Relaxed crystal structures

LiEu2Si3 (C2/m), relaxed in r2SCAN:
{"group": "C2/m", "cell": {"a": 15.319, "b": 4.492, "c": 7.832, "beta": 104.85}, "sites": [["Li", "4i", 0.2133, 0, 0.266], ["Eu", "4i", 0.3783, 0, 0.0646], ["Eu", "4i", 0.3868, 0, 0.5684], ["Si", "4i", 0.0438, 0, 0.1465], ["Si", "4i", 0.0459, 0, 0.6487], ["Si", "4i", 0.2036, 0, 0.7153]]}

LiEu2Ge3 (C2/m), relaxed in r2SCAN:
{"group": "C2/m", "cell": {"a": 15.648, "b": 4.541, "c": 8.004, "beta": 104.93}, "sites": [["Li", "4i", 0.214, 0, 0.2643], ["Eu", "4i", 0.3769, 0, 0.0654], ["Eu", "4i", 0.3862, 0, 0.5658], ["Ge", "4i", 0.0494, 0, 0.1461], ["Ge", "4i", 0.0471, 0, 0.6525], ["Ge", "4i", 0.2098, 0, 0.7211]]}

LiEu2Pt3 (R-3m), relaxed in r2SCAN:
{"group": "R-3m", "cell": {"a": 5.589, "c": 12.609}, "sites": [["Li", "3a", 0, 0, 0], ["Eu", "6c", 0, 0, 0.3763], ["Pt", "9d", 0.5, 0, 0.5]]}

LiSr2Ir3 (R-3m), relaxed in r2SCAN:
{"group": "R-3m", "cell": {"a": 5.403, "c": 13.826}, "sites": [["Li", "3a", 0, 0, 0], ["Sr", "6c", 0, 0, 0.3813], ["Ir", "9d", 0.5, 0, 0.5]]}

LiSr2Ir3 (R-3m), no spin, relaxed in r2SCAN:
{"group": "R-3m", "cell": {"a": 5.399, "c": 13.748}, "sites": [["Li", "3a", 0, 0, 0], ["Sr", "6c", 0, 0, 0.3805], ["Ir", "9d", 0.5, 0, 0.5]]}

LiMg2Ir3 (P-62m), relaxed in r2SCAN:
{"group": "P-62m", "cell": {"a": 4.843, "c": 4.234}, "sites": [["Li", "1a", 0, 0, 0], ["Mg", "2c", "1/3", "2/3", 0], ["Ir", "3g", 0.3219, 0, 0.5]]}

LiPt2O3 (R-3m), relaxed in r2SCAN:
{"group": "R-3m", "cell": {"a": 6.193, "c": 15.056}, "sites": [["Li", "6c", 0, 0, 0.1815], ["Pt", "3a", 0, 0, 0], ["Pt", "9e", 0.5, 0, 0], ["O", "18h", 0.8328, 0.1672, 0.0655]]}

LiPt2O3 (C2/m), no spin, relaxed in r2SCAN:
{"group": "C2/m", "cell": {"a": 10.861, "b": 6.19, "c": 5.046, "beta": 110.99}, "sites": [["Li", "4i", 0.791, 0, 0.5029], ["Pt", "2a", 0, 0, 0], ["Pt", "2b", 0, 0.5, 0], ["Pt", "4e", 0.25, 0.25, 0], ["O", "4i", 0.8664, 0, 0.2021], ["O", "8j", 0.1199, 0.25, 0.2068]]}

LiCa2Ir3 (R-3m), relaxed in r2SCAN:
{"group": "R-3m", "cell": {"a": 5.307, "c": 13.165}, "sites": [["Li", "3a", 0, 0, 0], ["Ca", "6c", 0, 0, 0.3807], ["Ir", "9d", 0.5, 0, 0.5]]}

LiCa2Os3 (R-3m), relaxed in r2SCAN:
{"group": "R-3m", "cell": {"a": 5.173, "c": 13.979}, "sites": [["Li", "3a", 0, 0, 0], ["Ca", "6c", 0, 0, 0.3797], ["Os", "9d", 0.5, 0, 0.5]]}

LiMg2Os3 (R-3m), relaxed in r2SCAN:
{"group": "R-3m", "cell": {"a": 5.052, "c": 12.786}, "sites": [["Li", "3a", 0, 0, 0], ["Mg", "6c", 0, 0, 0.3796], ["Os", "9d", 0.5, 0, 0.5]]}

LiSc2Re3 (P63/mmc), relaxed in r2SCAN:
{"group": "P6_3/mmc", "cell": {"a": 5.12, "c": 8.858}, "sites": [["Li", "2a", 0, 0, 0], ["Sc", "4f", "1/3", "2/3", 0.0702], ["Re", "6h", 0.8324, 0.6648, 0.25]]}
